Relaxed point defects in Ba3SnO4 (Pmn21)

Each is one defect in a periodic cell, named by the atoms that it adds and removes. Nearby atoms may have rearranged, and its site needn't be the most stable one. Unless it was free, the lattice is the bulk crystal's, which may come from another functional.

One O vacancy (Ba24O31Sn8, charge -2), relaxed in r2SCAN:
63
Lattice="0 0 -11.1473 10.4508 0 -5.5736 0 -11.1223 -5.5736" pbc="T T T"
Ba 7.892 -9.723 -19.471
Ba 10.352 -4.266 -16.75
O 8.228 -9.774 -16.695
Ba 7.774 -7.124 -16.75
O 7.658 -4.176 -16.657
Sn 4.663 -9.605 -16.531
O 5.248 -4.064 -14.718
O 5.212 -9.955 -14.479
O 0.095 -10.522 -14.118
Ba 5.101 -6.878 -14.115
O 10.448 -4.957 -14.083
Ba 7.835 -9.722 -13.977
Ba 5.19 -1.309 -14.005
Sn 0.221 -6.976 -13.895
O 7.565 -6.929 -13.908
Ba 2.64 -4.176 -13.922
Ba 7.835 -4.167 -13.916
O 7.645 -1.371 -13.864
Ba 2.669 -9.729 -13.774
O 2.4 -6.857 -13.786
O 0.007 -6.973 -11.847
O 0.099 -1.386 -11.829
O 5.135 -0.517 -11.448
O 5.246 -6.227 -11.269
Ba 0.199 -9.774 -11.189
Ba 7.815 -7.112 -11.195
Sn 5.477 -4.197 -11.171
Ba 10.346 -4.219 -11.198
O 8.212 -9.766 -11.115
Sn 5.078 -9.689 -11.139
Ba 2.675 -6.831 -11.107
O 7.643 -4.231 -11.091
Ba 2.731 -1.623 -11.117
Ba 7.78 -1.216 -11.146
O 2.911 -9.698 -11.01
O 2.369 -4.2 -11.017
O 5.289 -9.704 -9.098
O 5.245 -4.114 -9.133
O 0.099 -10.492 -8.515
Ba 2.691 -9.759 -8.369
Ba 5.175 -6.954 -8.42
Ba 7.861 -4.179 -8.353
Ba 5.177 -1.387 -8.37
Sn 0.203 -6.99 -8.333
O 2.398 -6.928 -8.308
O 7.638 -6.93 -8.338
Ba 2.64 -4.205 -8.3
Sn 0.223 -1.433 -8.336
O 2.42 -1.414 -8.256
O 7.665 -1.388 -8.277
O 0.037 -6.996 -6.282
O 0.03 -1.429 -6.282
O 5.247 -6.041 -5.867
O 5.2 -0.6 -5.747
Ba 0.189 -9.75 -5.584
Ba 2.705 -6.804 -5.556
Sn 5.495 -4.048 -5.609
Ba 7.899 -1.268 -5.575
O 2.37 -4.138 -5.47
Ba 2.645 -1.532 -5.536
O 0.003 -4.953 -2.973
Sn 0.234 -1.398 -2.734
O 2.44 -1.349 -2.684

One O vacancy (Ba24O31Sn8, charge -1, atomic moments summing to 0.4 μB), relaxed in r2SCAN:
63
Lattice="0 0 -11.1473 10.4508 0 -5.5736 0 -11.1223 -5.5736" pbc="T T T"
Ba 7.887 -9.733 -19.472
O 5.221 -6.139 -16.888
Ba 10.333 -4.263 -16.758
Sn 4.74 -9.706 -16.689
Ba 7.802 -7.138 -16.729
O 8.227 -9.785 -16.637
O 7.632 -4.212 -16.645
O 5.235 -4.06 -14.69
O 5.182 -9.666 -14.64
O 0.113 -10.511 -14.11
O 10.45 -4.946 -14.099
Ba 7.881 -9.726 -13.968
Ba 5.178 -6.906 -14.033
Ba 5.183 -1.328 -13.972
Sn 0.195 -6.981 -13.907
O 7.629 -6.902 -13.876
Ba 2.626 -4.181 -13.897
Ba 7.858 -4.149 -13.917
O 7.637 -1.355 -13.862
Ba 2.676 -9.728 -13.801
O 2.415 -6.896 -13.846
O 0.018 -6.977 -11.861
O 0.07 -1.408 -11.846
O 5.229 -6.186 -11.341
O 5.161 -0.617 -11.347
Ba 0.195 -9.779 -11.218
Ba 7.826 -7.088 -11.157
Sn 5.472 -4.163 -11.154
Ba 10.323 -4.195 -11.192
O 8.17 -9.767 -11.08
Sn 5.055 -9.71 -11.139
Ba 2.654 -6.845 -11.107
O 2.354 -4.231 -11.06
O 7.63 -4.232 -11.075
Ba 2.68 -1.638 -11.123
Ba 7.844 -1.23 -11.15
O 2.876 -9.777 -11.02
O 5.256 -9.666 -9.106
O 5.243 -4.108 -9.115
O 0.101 -10.497 -8.512
Ba 2.645 -9.723 -8.384
Ba 5.176 -6.938 -8.37
Ba 5.173 -1.337 -8.441
Sn 0.174 -6.976 -8.334
O 2.403 -6.923 -8.275
O 7.635 -6.899 -8.303
Ba 2.63 -4.198 -8.329
Ba 7.862 -4.163 -8.347
Sn 0.234 -1.423 -8.333
O 2.433 -1.392 -8.257
O 7.631 -1.356 -8.29
O 0.017 -6.987 -6.286
O 0.058 -1.434 -6.284
O 5.218 -0.612 -5.762
Ba 0.147 -9.786 -5.591
Sn 5.471 -4.119 -5.583
Ba 7.874 -1.276 -5.58
Ba 2.611 -6.774 -5.537
O 2.354 -4.194 -5.493
Ba 2.682 -1.553 -5.542
O 0.008 -4.955 -2.981
Sn 0.225 -1.407 -2.748
O 2.429 -1.355 -2.693

One O vacancy (Ba24O31Sn8, charge +2), relaxed in HSE06:
63
Lattice="0 0 -11.1473 10.4508 0 -5.5736 0 -11.1223 -5.5736" pbc="T T T"
Ba 7.956 -9.719 -19.49
O 5.249 -6.212 -16.889
O 7.399 -9.703 -16.728
Ba 10.377 -9.749 -16.666
Ba 7.849 -6.952 -16.728
Ba 10.367 -4.277 -16.734
O 7.646 -4.223 -16.656
Sn 5.29 -9.817 -16.63
O 5.234 -4.085 -14.711
O 5.17 -9.664 -14.609
O 0.159 -10.509 -14.279
Ba 5.204 -6.906 -13.962
Ba 5.227 -1.379 -13.958
Ba 7.822 -9.715 -13.926
Sn 0.192 -6.981 -13.94
O 2.422 -6.931 -13.883
Ba 2.612 -4.182 -13.946
Ba 7.872 -4.178 -13.93
O 7.647 -6.92 -13.837
O 7.667 -1.316 -13.813
Ba 2.656 -9.739 -13.647
O 0.027 -6.99 -11.9
O 0.105 -1.353 -11.833
O 5.254 -6.202 -11.295
Ba 10.397 -9.788 -11.218
Sn 5.47 -4.179 -11.162
Ba 10.378 -4.132 -11.211
O 5.195 -0.713 -11.181
O 7.836 -9.804 -11.085
O 2.387 -9.738 -11.095
Sn 5.576 -9.748 -11.106
Ba 2.639 -6.876 -11.143
Ba 7.903 -6.934 -11.148
O 2.373 -4.2 -11.108
O 7.656 -4.203 -11.092
Ba 2.681 -1.672 -11.109
Ba 7.839 -1.387 -11.143
O 5.364 -9.603 -9.086
O 5.25 -4.074 -9.139
Ba 2.69 -9.709 -8.571
O 0.05 -10.453 -8.507
O 0.028 -4.969 -8.501
Sn 0.222 -6.992 -8.356
Ba 5.23 -6.895 -8.432
Ba 7.899 -4.164 -8.364
O 2.441 -6.934 -8.284
O 7.669 -6.894 -8.272
Ba 2.643 -4.198 -8.345
Sn 0.261 -1.389 -8.34
Ba 5.226 -1.41 -8.347
O 2.464 -1.343 -8.266
O 7.677 -1.305 -8.259
O 0.074 -7.133 -6.323
O 0.05 -1.3 -6.298
Ba 2.639 -6.748 -5.557
Sn 5.467 -4.179 -5.586
O 5.289 -0.63 -5.627
O 2.386 -4.209 -5.542
Ba 2.672 -1.485 -5.546
Ba 7.912 -1.429 -5.55
O 0.025 -4.966 -3.042
Sn 0.252 -1.354 -2.728
O 2.457 -1.281 -2.67

One O vacancy (Ba24O31Sn8, charge +1, atomic moments summing to 0.3 μB), relaxed in HSE06:
63
Lattice="0 0 -11.1473 10.4508 0 -5.5736 0 -11.1223 -5.5736" pbc="T T T"
Ba 7.904 -9.712 -19.481
O 5.25 -6.179 -16.872
Sn 5.376 -9.759 -16.686
O 7.584 -9.774 -16.652
Ba 10.4 -9.767 -16.747
Ba 7.853 -6.962 -16.721
Ba 10.385 -4.246 -16.744
O 7.649 -4.224 -16.648
O 5.218 -9.636 -14.657
O 5.244 -4.061 -14.699
O 0.087 -10.496 -14.158
Ba 5.205 -6.917 -13.967
Ba 5.214 -1.357 -13.96
Ba 7.867 -9.714 -13.928
Sn 0.209 -6.975 -13.93
O 2.426 -6.91 -13.864
Ba 2.624 -4.181 -13.944
Ba 7.876 -4.161 -13.921
O 7.644 -6.903 -13.839
O 7.651 -1.331 -13.822
Ba 2.689 -9.738 -13.724
O 0.026 -6.984 -11.892
O 0.084 -1.372 -11.846
O 5.247 -6.198 -11.288
Ba 10.411 -9.793 -11.166
Sn 5.462 -4.176 -11.154
Ba 10.388 -4.165 -11.198
O 5.229 -0.665 -11.237
O 2.416 -9.76 -11.087
O 7.772 -9.799 -11.069
Sn 5.531 -9.733 -11.142
Ba 2.645 -6.908 -11.138
Ba 7.887 -6.95 -11.145
O 2.382 -4.209 -11.086
O 7.649 -4.225 -11.082
Ba 2.701 -1.603 -11.124
Ba 7.861 -1.39 -11.138
O 5.31 -9.608 -9.125
O 5.248 -4.069 -9.128
O 0.034 -10.487 -8.538
Ba 2.654 -9.722 -8.514
O 0.022 -4.957 -8.512
Ba 5.21 -6.924 -8.405
Ba 7.889 -4.165 -8.355
Ba 5.22 -1.378 -8.38
Sn 0.214 -6.979 -8.347
O 2.431 -6.908 -8.286
O 7.647 -6.9 -8.266
Ba 2.639 -4.184 -8.349
Sn 0.247 -1.389 -8.339
O 2.452 -1.341 -8.272
O 7.661 -1.333 -8.252
O 0.046 -7.089 -6.315
O 0.056 -1.388 -6.298
O 5.278 -0.624 -5.678
Ba 2.653 -6.823 -5.563
Sn 5.463 -4.157 -5.577
Ba 7.89 -1.417 -5.559
O 2.391 -4.216 -5.52
Ba 2.676 -1.466 -5.55
O 0.021 -4.96 -3.012
Sn 0.234 -1.381 -2.743
O 2.444 -1.321 -2.694

One O vacancy (Ba24O31Sn8), relaxed in HSE06:
63
Lattice="0 0 -11.1473 10.4508 0 -5.5736 0 -11.1223 -5.5736" pbc="T T T"
Ba 7.898 -9.734 -19.493
O 5.223 -6.155 -16.867
Sn 4.751 -9.732 -16.697
Ba 7.821 -7.143 -16.735
Ba 10.321 -4.246 -16.745
O 8.221 -9.785 -16.632
O 7.636 -4.228 -16.637
O 5.147 -9.633 -14.66
O 5.226 -4.048 -14.695
O 0.143 -10.496 -14.102
Ba 7.877 -9.737 -13.971
Ba 5.22 -6.918 -14.013
Sn 0.196 -6.963 -13.908
O 2.44 -6.906 -13.85
O 7.665 -6.903 -13.867
Ba 2.623 -4.181 -13.92
Ba 7.859 -4.15 -13.924
Ba 5.208 -1.337 -13.946
O 7.651 -1.344 -13.853
Ba 2.687 -9.717 -13.797
O 0.055 -6.994 -11.874
O 0.087 -1.456 -11.864
O 5.232 -6.181 -11.349
O 5.144 -0.638 -11.3
Ba 0.171 -9.771 -11.179
Ba 7.835 -7.094 -11.162
Ba 10.314 -4.17 -11.169
Ba 7.85 -1.217 -11.159
O 8.166 -9.777 -11.079
Sn 5.042 -9.729 -11.137
Ba 2.66 -6.805 -11.119
O 2.342 -4.239 -11.07
Sn 5.495 -4.173 -11.145
O 7.637 -4.242 -11.068
Ba 2.686 -1.654 -11.123
O 2.867 -9.789 -11.034
O 5.234 -9.646 -9.118
O 5.228 -4.109 -9.119
O 0.116 -10.488 -8.484
O 0.013 -4.938 -8.507
Ba 2.646 -9.707 -8.396
Ba 7.86 -4.173 -8.351
Ba 5.208 -1.363 -8.422
Sn 0.171 -6.961 -8.339
Ba 5.22 -6.957 -8.341
O 2.432 -6.91 -8.277
O 7.663 -6.896 -8.292
Ba 2.625 -4.193 -8.346
Sn 0.26 -1.396 -8.331
O 2.467 -1.352 -8.262
O 7.646 -1.349 -8.285
O 0.042 -7.023 -6.303
O 0.097 -1.441 -6.294
O 5.207 -0.623 -5.74
Ba 0.124 -9.786 -5.594
Ba 2.609 -6.756 -5.552
Sn 5.495 -4.144 -5.573
Ba 7.874 -1.269 -5.589
O 2.341 -4.207 -5.496
Ba 2.7 -1.579 -5.546
O 0.022 -4.943 -2.964
Sn 0.24 -1.39 -2.751
O 2.451 -1.343 -2.7

One O vacancy (Ba24O31Sn8, charge -1, atomic moments summing to 0.4 μB), relaxed in HSE06:
63
Lattice="0 0 -11.1473 10.4508 0 -5.5736 0 -11.1223 -5.5736" pbc="T T T"
Ba 7.884 -9.731 -19.492
O 5.23 -6.142 -16.879
Sn 4.73 -9.721 -16.671
Ba 7.803 -7.143 -16.743
Ba 10.331 -4.257 -16.745
O 8.233 -9.783 -16.65
O 7.638 -4.217 -16.644
O 5.233 -4.058 -14.696
O 5.186 -9.684 -14.635
O 0.115 -10.515 -14.09
O 10.448 -4.942 -14.078
Ba 7.89 -9.728 -13.976
Ba 5.171 -6.939 -14.027
Ba 5.191 -1.341 -13.967
Sn 0.218 -6.96 -13.896
O 7.607 -6.905 -13.873
Ba 2.62 -4.177 -13.919
Ba 7.846 -4.155 -13.929
O 7.627 -1.348 -13.859
Ba 2.666 -9.727 -13.832
O 2.417 -6.844 -13.837
O 0.029 -6.964 -11.86
O 0.081 -1.413 -11.852
O 5.237 -6.198 -11.309
O 5.152 -0.624 -11.341
Ba 0.194 -9.775 -11.218
Ba 7.826 -7.106 -11.169
Ba 10.327 -4.186 -11.176
Ba 7.834 -1.217 -11.162
O 8.191 -9.773 -11.087
Sn 5.024 -9.724 -11.139
Ba 2.655 -6.838 -11.123
O 2.342 -4.234 -11.06
Sn 5.484 -4.183 -11.148
O 7.634 -4.241 -11.076
Ba 2.684 -1.649 -11.137
O 2.869 -9.782 -11.005
O 5.244 -9.661 -9.117
O 5.239 -4.095 -9.123
O 0.114 -10.489 -8.5
O 10.448 -4.945 -8.542
Ba 2.649 -9.721 -8.389
Ba 5.191 -6.957 -8.366
Ba 7.847 -4.167 -8.355
Ba 5.175 -1.333 -8.434
Sn 0.191 -6.964 -8.331
O 2.405 -6.915 -8.277
O 7.627 -6.904 -8.303
Ba 2.626 -4.196 -8.346
Sn 0.242 -1.419 -8.327
O 2.428 -1.411 -8.254
O 7.619 -1.351 -8.292
O 0.031 -6.993 -6.293
O 0.057 -1.444 -6.288
O 5.207 -0.62 -5.74
Ba 0.155 -9.775 -5.563
Ba 2.619 -6.755 -5.55
Sn 5.489 -4.132 -5.575
Ba 2.675 -1.559 -5.559
Ba 7.874 -1.263 -5.6
O 2.342 -4.184 -5.494
Sn 0.24 -1.389 -2.743
O 2.434 -1.336 -2.695

One O vacancy (Ba24O31Sn8, charge -2), relaxed in HSE06:
63
Lattice="0 0 -11.1473 10.4508 0 -5.5736 0 -11.1223 -5.5736" pbc="T T T"
Ba 7.912 -9.716 -19.484
O 8.239 -9.77 -16.704
Ba 7.77 -7.137 -16.747
Ba 10.348 -4.245 -16.738
O 7.666 -4.172 -16.645
Sn 4.604 -9.587 -16.525
O 5.238 -4.029 -14.74
O 5.187 -10.079 -14.46
O 0.116 -10.509 -14.1
Ba 5.095 -6.857 -14.139
O 10.44 -4.945 -14.072
Ba 7.771 -9.735 -13.987
Ba 2.627 -4.164 -13.969
Ba 5.209 -1.285 -13.99
Sn 0.243 -6.958 -13.884
O 7.54 -6.925 -13.906
Ba 7.825 -4.151 -13.921
O 7.651 -1.358 -13.852
Ba 2.697 -9.734 -13.778
O 2.406 -6.834 -13.763
O 0.013 -6.971 -11.849
O 0.114 -1.401 -11.834
O 5.114 -0.526 -11.447
Ba 0.181 -9.759 -11.154
Sn 5.077 -9.71 -11.158
Ba 7.794 -7.134 -11.218
O 5.244 -6.257 -11.204
Ba 10.342 -4.24 -11.192
Ba 7.742 -1.182 -11.151
O 8.222 -9.776 -11.109
Ba 2.676 -6.813 -11.119
O 7.638 -4.257 -11.082
Sn 5.482 -4.235 -11.148
Ba 2.751 -1.609 -11.112
O 2.915 -9.658 -11.045
O 2.358 -4.196 -11.038
O 5.289 -9.685 -9.129
O 5.234 -4.12 -9.128
O 0.101 -10.496 -8.506
Ba 2.691 -9.764 -8.415
Ba 5.19 -6.985 -8.405
Ba 7.855 -4.203 -8.367
Sn 0.207 -6.97 -8.332
O 2.387 -6.902 -8.35
O 7.634 -6.943 -8.332
Ba 2.639 -4.215 -8.317
Sn 0.228 -1.411 -8.323
Ba 5.198 -1.433 -8.314
O 7.676 -1.413 -8.261
O 2.418 -1.415 -8.249
O 0.053 -7.003 -6.292
O 0.041 -1.423 -6.28
O 5.271 -6.029 -5.862
O 5.186 -0.618 -5.706
Ba 0.192 -9.722 -5.572
Ba 2.753 -6.822 -5.586
Sn 5.521 -4.046 -5.614
Ba 7.926 -1.248 -5.584
O 2.356 -4.115 -5.505
Ba 2.637 -1.543 -5.545
O 0.001 -4.945 -2.96
Sn 0.241 -1.392 -2.726
O 2.45 -1.343 -2.69

One interstitial Ag atom (AgBa24O32Sn8, charge +1), loosely relaxed in r2SCAN:
65
Lattice="0 0 -11.1473 10.4508 0 -5.5736 0 -11.1223 -5.5736" pbc="T T T"
O 10.399 -10.385 -19.583
Ba 7.879 -9.517 -19.453
O 10.397 -7.037 -17.655
Ba 10.307 -4.336 -17.498
Sn 5.382 -9.691 -16.687
Ba 10.406 -9.661 -16.702
Ba 7.761 -6.975 -16.748
O 7.748 -4.254 -16.718
O 7.636 -9.757 -16.606
O 2.535 -9.781 -16.544
O 5.355 -4.022 -14.758
O 5.3 -9.651 -14.636
Sn 0.259 -7.074 -14.103
Ba 2.776 -4.146 -14.131
Ba 7.919 -4.31 -13.981
Ba 5.311 -1.319 -13.973
Ba 2.635 -9.85 -13.887
Ba 8.006 -9.62 -13.875
O 2.417 -6.875 -13.896
O 7.612 -6.914 -13.909
Ba 5.154 -7.06 -13.825
O 7.936 -1.194 -13.743
Sn 10.025 -1.195 -13.708
O 0.119 -1.471 -11.908
O 10.328 -1.23 -11.72
Sn 5.444 -4.184 -11.284
O 5.26 -0.601 -11.343
Ba 8.083 -6.933 -11.182
O 5.228 -6.22 -11.226
O 7.597 -4.193 -11.232
Ba 10.444 -3.942 -11.18
Sn 5.523 -9.722 -11.134
Ba 2.528 -6.904 -11.119
O 7.716 -9.771 -11.05
O 2.432 -9.646 -11.037
Ba 2.71 -1.549 -11.032
Ba 7.775 -1.324 -10.941
O 2.007 -4.207 -10.686
O 5.32 -3.864 -9.278
Ag 0.537 -3.217 -9.276
O 5.318 -9.69 -9.088
Ba 5.164 -7.036 -8.555
O 0.104 -10.513 -8.545
Ba 7.729 -4.213 -8.496
Sn 0.317 -6.972 -8.409
O 7.617 -6.856 -8.383
Ba 5.302 -1.226 -8.363
Ba 2.692 -9.791 -8.313
O 2.474 -6.956 -8.286
O 2.762 -1.439 -8.23
O 7.861 -1.368 -8.228
Ba 3.031 -4.237 -8.072
O 0.06 -5.012 -7.96
O 0.075 -7.52 -6.475
O 5.198 -6.106 -5.903
O 5.324 -0.633 -5.663
Ba 0.047 -9.952 -5.579
Ba 2.639 -7.072 -5.577
Sn 5.533 -4.111 -5.635
Ba 7.94 -1.436 -5.638
Ba 2.672 -1.282 -5.605
O 2.486 -4.055 -5.472
O 0.007 -5.057 -3.274
Sn 0.293 -1.411 -2.792
O 2.586 -1.372 -2.711

One interstitial Ag atom (AgBa24O32Sn8, charge +3), relaxed in r2SCAN:
65
Lattice="0 0 -11.1473 10.4508 0 -5.5736 0 -11.1223 -5.5736" pbc="T T T"
Ba 7.988 -9.678 -19.504
O 10.427 -7.076 -17.689
Ba 10.23 -4.361 -17.581
O 5.208 -6.299 -17.005
O 7.136 -9.596 -16.882
O 3.374 -9.409 -16.913
Ba 10.394 -9.664 -16.692
Ba 7.835 -6.983 -16.743
O 7.711 -4.292 -16.714
Sn 5.219 -9.972 -16.452
O 5.292 -4.189 -14.764
O 5.271 -9.691 -14.494
O 0.151 -10.375 -14.053
Sn 0.225 -7.088 -14.135
Ba 2.736 -4.184 -14.125
Ba 5.221 -6.964 -13.874
O 7.672 -6.985 -13.909
O 2.412 -6.884 -13.928
Ba 7.841 -4.241 -13.942
Ba 5.272 -1.353 -13.941
Ba 7.976 -9.713 -13.784
O 7.754 -1.298 -13.792
Ba 2.724 -9.634 -13.66
O 10.379 -5.122 -13.373
O 0.089 -1.427 -11.875
Sn 5.402 -4.206 -11.272
Ba 8.149 -6.908 -11.217
O 5.276 -6.243 -11.238
O 7.543 -4.098 -11.21
O 5.186 -0.801 -11.18
O 2.375 -9.644 -11.07
Ba 2.542 -6.821 -11.112
Ba 10.403 -3.848 -11.147
Ba 2.639 -1.778 -11.051
Ba 7.845 -1.337 -11.108
Sn 5.61 -9.764 -11.03
O 7.846 -9.818 -11.046
O 1.929 -4.25 -10.731
O 5.208 -3.893 -9.267
Ag 0.336 -3.498 -9.24
O 5.34 -9.724 -8.969
O 0.054 -10.52 -8.582
Ba 5.228 -7.077 -8.552
Sn 0.244 -7.01 -8.461
Ba 7.655 -4.203 -8.527
Ba 2.616 -9.708 -8.402
O 7.677 -6.884 -8.407
O 2.442 -6.892 -8.349
O 7.701 -1.337 -8.283
Ba 5.232 -1.347 -8.244
O 2.459 -1.213 -8.183
Ba 2.952 -4.296 -8.092
Sn 0.318 -1.208 -8.14
O 0.117 -7.749 -6.586
O 0.07 -1.169 -6.141
Ba 2.526 -6.856 -5.616
Sn 5.518 -4.263 -5.635
O 5.358 -0.666 -5.578
Ba 0.155 -9.992 -5.542
O 2.457 -4.045 -5.496
Ba 7.969 -1.491 -5.496
Ba 2.74 -1.306 -5.456
O 0.005 -5.071 -3.318
Sn 0.248 -1.411 -2.772
O 2.464 -1.35 -2.651

One interstitial Ag atom (AgBa24O32Sn8, charge -1), relaxed in r2SCAN:
65
Lattice="0 0 -11.1473 10.4508 0 -5.5736 0 -11.1223 -5.5736" pbc="T T T"
O 10.399 -10.544 -19.668
Ba 7.964 -9.534 -19.402
Ba 10.348 -4.15 -17.091
O 7.568 -4.165 -16.806
Sn 5.546 -9.645 -16.666
O 2.363 -9.542 -16.603
O 5.203 -6.12 -16.644
O 7.715 -9.732 -16.535
Ba 8.117 -6.859 -16.501
O 5.308 -3.508 -14.951
O 10.088 -5.287 -14.793
O 5.315 -9.682 -14.628
Ba 5.107 -7.14 -14.246
O 2.356 -6.946 -13.957
Ba 2.495 -9.769 -13.919
Sn 0.235 -7.044 -13.935
Ba 7.73 -4.272 -13.938
Ba 5.319 -1.154 -13.903
Ba 7.996 -9.689 -13.841
O 7.571 -7.013 -13.78
Ba 2.938 -4.182 -13.85
Sn 10.101 -1.406 -13.752
O 7.95 -1.234 -13.724
O 4.705 -5.558 -12.429
O 10.441 -6.36 -11.988
O 0.164 -7.194 -11.901
O 0.116 -1.387 -11.741
O 10.375 -1.337 -11.713
O 7.814 -4.116 -11.262
O 5.29 -0.516 -11.285
Ba 10.412 -9.939 -11.161
Ba 7.841 -6.898 -11.198
Sn 5.464 -4.126 -11.195
Ba 0.046 -9.81 -11.084
Ba 2.795 -6.796 -11.116
O 2.278 -4.107 -11.05
O 2.525 -9.764 -10.988
O 7.668 -9.725 -11.015
Sn 5.453 -9.604 -11.022
Ba 2.818 -1.544 -10.921
Ba 7.758 -1.432 -10.905
Ba 10.424 -3.963 -10.834
O 5.934 -5.762 -9.971
O 5.314 -9.594 -8.978
O 0.114 -10.56 -8.454
Ag 4.806 -3.875 -8.524
Ba 7.826 -4.469 -8.44
Ba 2.661 -9.716 -8.269
Sn 0.101 -7.06 -8.334
O 2.261 -6.866 -8.347
Ba 1.84 -4.074 -8.32
O 2.581 -1.308 -8.2
O 7.696 -1.343 -8.182
Ba 5.204 -0.935 -8.184
Ba 5.148 -7.091 -8.016
O 7.69 -6.984 -7.872
Sn 5.395 -4.117 -5.735
Ba 2.47 -6.815 -5.569
Ba 7.832 -1.463 -5.58
Ba 2.739 -1.427 -5.557
O 5.312 -0.522 -5.562
O 2.474 -4.115 -5.495
O 0.006 -5.016 -2.899
Sn 0.395 -1.434 -2.639
O 2.564 -1.299 -2.581

One interstitial Ag atom (AgBa24O32Sn8, charge -3), loosely relaxed in r2SCAN:
65
Lattice="0 0 -11.1473 10.4508 0 -5.5736 0 -11.1223 -5.5736" pbc="T T T"
O 10.337 -10.466 -19.717
Sn 10.237 -7.037 -19.579
Ba 7.753 -9.815 -19.479
Ba 10.306 -4.143 -17.162
Sn 5.421 -9.49 -16.766
O 7.706 -4.008 -16.822
Ba 10.324 -9.728 -16.715
Ba 7.832 -6.69 -16.705
O 2.297 -9.583 -16.634
O 7.594 -9.599 -16.617
O 5.255 -6.251 -16.609
O 10.146 -5.292 -14.92
O 5.191 -9.342 -14.729
O 5.308 -4.102 -14.665
O 10.435 -10.477 -14.088
Ba 2.484 -9.408 -13.957
Ba 7.933 -4.012 -13.975
Ba 7.818 -9.71 -13.92
Sn 10.134 -7.056 -13.935
O 2.794 -6.833 -13.871
Ba 5.334 -6.733 -13.887
Ba 5.093 -1.506 -13.856
O 7.987 -6.93 -13.787
Ba 2.756 -4.255 -13.778
O 7.605 -1.304 -13.84
O 0.044 -7.151 -11.996
O 8.341 -3.903 -11.436
O 5.262 -7.703 -11.253
Ba 10.308 -9.793 -11.221
Sn 5.461 -9.708 -11.206
Ba 7.688 -1.453 -11.151
O 5.179 -0.385 -11.234
O 7.634 -9.616 -11.059
Ba 2.569 -6.948 -11.104
Ba 7.933 -6.637 -11.085
O 2.201 -3.85 -11.091
O 2.366 -9.618 -11.046
Ba 2.621 -1.316 -11.015
Sn 4.865 -4.189 -10.874
O 6.451 -5.239 -9.76
O 5.19 -9.985 -9.188
O 10.426 -4.993 -8.582
Ba 5.317 -7.091 -8.527
Ba 1.977 -4.403 -8.478
Ba 7.943 -3.861 -8.469
Ba 5.023 -0.878 -8.471
Ba 2.635 -9.602 -8.321
O 2.72 -6.957 -8.345
O 7.471 -1.18 -8.287
O 8.127 -7.084 -8.18
Ag 4.9 -3.962 -8.219
Sn 0.184 -1.331 -8.216
O 2.316 -1.115 -8.222
O 0.122 -6.315 -6.514
O 10.433 -1.281 -6.238
O 0.03 -1.222 -6.168
Ba 2.676 -6.883 -5.598
Sn 5.083 -4.079 -5.575
Ba 7.69 -1.402 -5.551
Ba 2.75 -1.146 -5.546
O 2.889 -4.066 -5.362
Ba 0.26 -3.907 -5.368
O 5.18 -1.893 -5.369
Sn 0.241 -1.348 -2.707
O 2.365 -1.268 -2.674

One interstitial Ag atom (AgBa24O32Sn8, charge -2, atomic moments summing to 0.5 μB), relaxed in r2SCAN:
65
Lattice="0 0 -11.1473 10.4508 0 -5.5736 0 -11.1223 -5.5736" pbc="T T T"
O 10.335 -10.467 -19.718
Sn 10.241 -7.013 -19.564
Ba 7.781 -9.816 -19.472
Ba 10.419 -4.126 -17.11
O 7.85 -4.014 -16.869
Sn 5.41 -9.548 -16.756
Ba 10.311 -9.716 -16.711
Ba 7.863 -6.655 -16.689
O 5.231 -6.252 -16.701
O 2.3 -9.632 -16.633
O 7.584 -9.613 -16.615
O 10.165 -5.238 -14.845
O 5.181 -9.365 -14.722
O 5.293 -4.102 -14.743
O 10.428 -10.481 -14.079
Ba 5.339 -6.754 -13.96
Ba 7.916 -3.992 -13.978
Ba 7.822 -9.718 -13.914
Ba 2.459 -9.408 -13.938
Sn 10.123 -7.036 -13.918
O 2.809 -6.803 -13.903
Ba 5.096 -1.465 -13.912
O 7.992 -6.926 -13.786
Ba 2.748 -4.239 -13.842
O 7.599 -1.295 -13.843
O 0.055 -7.146 -11.977
O 0.017 -1.308 -11.798
O 8.245 -3.923 -11.392
O 5.242 -7.686 -11.308
Ba 10.301 -9.805 -11.215
Sn 5.463 -9.687 -11.189
O 5.182 -0.453 -11.206
Ba 2.625 -6.953 -11.116
Ba 7.834 -6.65 -11.078
O 2.414 -4.008 -11.075
Ba 7.705 -1.426 -11.122
O 2.352 -9.621 -11.044
O 7.633 -9.586 -11.047
Sn 4.901 -4.104 -10.981
Ba 2.65 -1.308 -10.991
O 6.254 -5.277 -9.751
O 5.191 -9.925 -9.165
O 10.448 -4.97 -8.556
Ba 7.94 -3.935 -8.466
Ba 5.337 -7.133 -8.358
O 2.798 -6.885 -8.368
Ba 2.007 -4.414 -8.384
Ba 5.028 -0.842 -8.358
Ba 2.604 -9.589 -8.325
Ag 4.922 -3.889 -8.295
O 7.479 -1.217 -8.289
O 8.13 -7.005 -8.183
Sn 0.177 -1.333 -8.227
O 2.307 -1.1 -8.226
O 0.113 -6.344 -6.48
O 0.008 -1.238 -6.18
Ba 2.636 -6.931 -5.568
Sn 5 -4.076 -5.64
Ba 7.701 -1.437 -5.569
Ba 2.696 -1.133 -5.544
O 2.839 -4.085 -5.437
Ba 0.19 -3.928 -5.373
O 5.148 -1.893 -5.431
Sn 0.25 -1.352 -2.696
O 2.379 -1.259 -2.663
